Relaxed structures from a DFT study of the aqueous cleavage of the Si-O bond of SiF3-OSi(OSiH3)3 (a cluster model of SiO2) by water; 3 further explicit waters

They can include metastable forms and fragments. Learned potentials proposed many of the starting structures.

The reactants' complex (3 F, 17 H, 8 O and 5 Si atoms, singlet), relaxed in B3LYP-D4 in a continuum of water:
33
pbc="F F F"
F 2.786 -1.178 0.592
Si 1.886 -1.035 1.888
F 1.358 -2.465 2.314
F 2.902 -0.625 3.043
O 0.775 0.083 1.793
Si -0.446 0.907 1.069
O -1.82 0.089 1.236
Si -2.577 -1.265 1.804
O -0.111 1.131 -0.488
Si 0.724 1.952 -1.65
O -0.558 2.33 1.818
Si 0.001 3.398 2.944
O 1.845 -1.789 -2.392
O -1.885 -1.152 -2.02
O -0.134 -0.989 -4.123
O 0.114 -1.983 -0.285
H -1.608 -2.108 2.541
H -3.148 -2.015 0.666
H -3.662 -0.832 2.714
H -0.074 1.922 -2.895
H 2.031 1.29 -1.869
H 0.937 3.352 -1.213
H -1.082 3.669 3.917
H 1.175 2.818 3.639
H 0.386 4.65 2.255
H 0.793 -1.953 -1.006
H 2.467 -1.06 -2.247
H -0.831 -0.981 -3.419
H -1.234 -1.436 -1.333
H -0.058 -0.067 -4.413
H 1.215 -1.456 -3.079
H -2.182 -0.277 -1.729
H 0.015 -2.923 -0.073

The products' complex (3 F, 17 H, 8 O and 5 Si atoms, singlet), relaxed in B3LYP-D4 in a continuum of water:
33
pbc="F F F"
F 1.315 3.589 -1.378
Si 0.612 3.367 0.155
F -0.103 3.172 1.686
F 1.085 4.871 0.586
O 0.754 -0.308 1.388
Si 0.447 -1.342 0.172
O 1.788 -1.907 -0.521
Si 2.822 -3.123 -0.941
O -0.435 -2.556 0.762
Si -1.821 -3.073 1.496
O -0.409 -0.547 -0.993
Si -0.178 -0.242 -2.622
O -2.302 1.116 0.126
O -0.913 3.169 -0.542
O 1.609 2.062 0.481
O -1.512 0.977 2.511
H 3.027 -3.073 -2.406
H 4.109 -2.913 -0.241
H 2.237 -4.428 -0.552
H -1.807 -4.552 1.491
H -1.86 -2.566 2.888
H -2.994 -2.568 0.745
H 1.083 0.509 -2.809
H -0.124 -1.525 -3.359
H -1.337 0.566 -3.056
H -1.833 1.987 -0.151
H -1.764 0.411 -0.319
H 1.105 0.589 1.132
H -0.921 3.255 -1.508
H -1.069 1.851 2.486
H 2.236 1.858 -0.23
H -2.083 1.02 1.153
H -0.763 0.358 2.37

An intermediate (3 F, 17 H, 8 O and 5 Si atoms, singlet), relaxed in B3LYP-D4 in a continuum of water:
33
pbc="F F F"
F 1.619 2.808 1.683
Si 0.498 1.74 1.162
F 0.382 1.145 2.756
F 0.623 2.425 -0.405
O 0.986 0.253 0.612
Si 1.008 -0.432 -0.858
O -0.398 -0.145 -1.644
Si -1.046 0.991 -2.672
O 1.129 -2.033 -0.668
Si 1.151 -3.246 0.451
O 2.247 0.097 -1.751
Si 3.318 1.333 -1.976
O -2.691 0.004 1.689
O -2.466 -1.569 -0.314
O -1.163 -0.959 3.495
O -1.149 2.081 1.205
H -1.903 1.916 -1.899
H -1.875 0.254 -3.654
H 0.032 1.727 -3.365
H 2.504 -3.346 1.047
H 0.158 -2.971 1.516
H 0.811 -4.505 -0.247
H 4.494 0.77 -2.678
H 2.704 2.393 -2.807
H 3.733 1.888 -0.667
H -2.638 -0.611 0.863
H -2.152 -0.46 2.438
H -1.776 -1.179 -0.891
H -3.258 -1.645 -0.869
H -0.456 -0.296 3.336
H -0.784 -1.808 3.216
H -1.479 2.537 0.416
H -2.164 0.842 1.479

An intermediate (3 F, 17 H, 8 O and 5 Si atoms, singlet), relaxed in B3LYP-D4 in a continuum of water:
33
pbc="F F F"
F -3.28 0.269 -0.654
Si -1.808 0.295 -1.334
F -1.639 0.421 -2.942
F -1.712 1.961 -1.154
O -0.487 0 -0.404
Si 0.537 0.851 0.522
O 1.529 -0.24 1.213
Si 2.771 -0.279 2.32
O 1.417 1.877 -0.364
Si 1.472 2.936 -1.628
O -0.249 1.645 1.69
Si -1.328 2.838 2.061
O 0.138 -2.706 -2.412
O -2.024 -1.513 -1.611
O 0.75 -2.863 0.275
O -1.987 -2.803 0.634
H 3.894 0.551 1.828
H 2.287 0.242 3.619
H 3.182 -1.693 2.446
H 2.888 3.326 -1.812
H 0.656 4.133 -1.321
H 0.967 2.278 -2.855
H -1.142 3.171 3.491
H -2.707 2.351 1.835
H -1.067 4.034 1.226
H 0.765 -2.143 -2.891
H 1.351 -3.523 0.653
H -1.214 -1.949 -2.045
H -2.134 -2.037 -0.745
H 0.509 -2.797 -1.501
H 1.067 -1.998 0.604
H -1.011 -2.953 0.624
H -2.389 -3.685 0.632

An intermediate (3 F, 17 H, 8 O and 5 Si atoms, singlet), relaxed in B3LYP-D4 in a continuum of water:
33
pbc="F F F"
F 2.948 -0.039 1.687
Si 1.837 -1.18 1.371
F 2.682 -2.324 2.229
F 0.556 -1.301 2.379
O 0.846 0.233 0.558
Si -0.793 0.506 0.595
O -1.103 1.578 -0.563
Si -1.811 1.973 -2.002
O -1.552 -0.885 0.286
Si -2.161 -2.3 0.889
O -1.222 1.108 2.025
Si -0.912 1.268 3.64
O 0.418 -1.464 -2.276
O 1.687 0.791 -3.219
O 2.128 1.805 -0.821
O 1.876 -2.022 -0.021
H -2.061 0.742 -2.787
H -3.09 2.669 -1.731
H -0.891 2.87 -2.735
H -1.135 -3.36 0.777
H -3.344 -2.656 0.074
H -2.553 -2.114 2.305
H 0.544 1.425 3.859
H -1.626 2.479 4.105
H -1.414 0.08 4.366
H 0.523 -2.228 -2.866
H -0.536 -1.414 -2.102
H 1.118 1.312 -3.806
H 1.158 -0.004 -2.972
H 3.08 1.764 -0.637
H 2.008 1.489 -1.767
H 1.444 0.926 -0.039
H 1.349 -1.726 -0.799

An intermediate (3 F, 17 H, 8 O and 5 Si atoms, singlet), relaxed in B3LYP-D4 in a continuum of water:
33
pbc="F F F"
F 2.038 1.893 -1.591
Si 1.287 1.918 -0.099
F 2.534 1.11 0.669
F 1.924 3.425 0.281
O 0.345 0.536 -0.36
Si 0.348 -1.05 -0.506
O 1.82 -1.714 -0.62
Si 3.358 -1.861 -0.048
O -0.406 -1.686 0.813
Si -0.517 -3.157 1.575
O -0.486 -1.5 -1.825
Si -1.606 -1.016 -2.933
O -2.498 1.865 -0.483
O -0.155 2.879 -0.853
O 0.406 2.066 1.599
O -1.744 0.566 1.829
H 3.802 -3.243 -0.348
H 4.251 -0.904 -0.737
H 3.397 -1.645 1.417
H 0.842 -3.666 1.873
H -1.274 -2.937 2.826
H -1.231 -4.12 0.704
H -2.961 -1.067 -2.335
H -1.313 0.365 -3.384
H -1.532 -1.948 -4.081
H -1.1 2.51 -0.719
H -3.198 2.52 -0.336
H -1.395 -0.322 1.599
H -0.169 3.833 -0.674
H -0.437 1.535 1.744
H 0.277 2.959 1.955
H -2.396 1.387 0.373
H -2.212 0.472 2.674
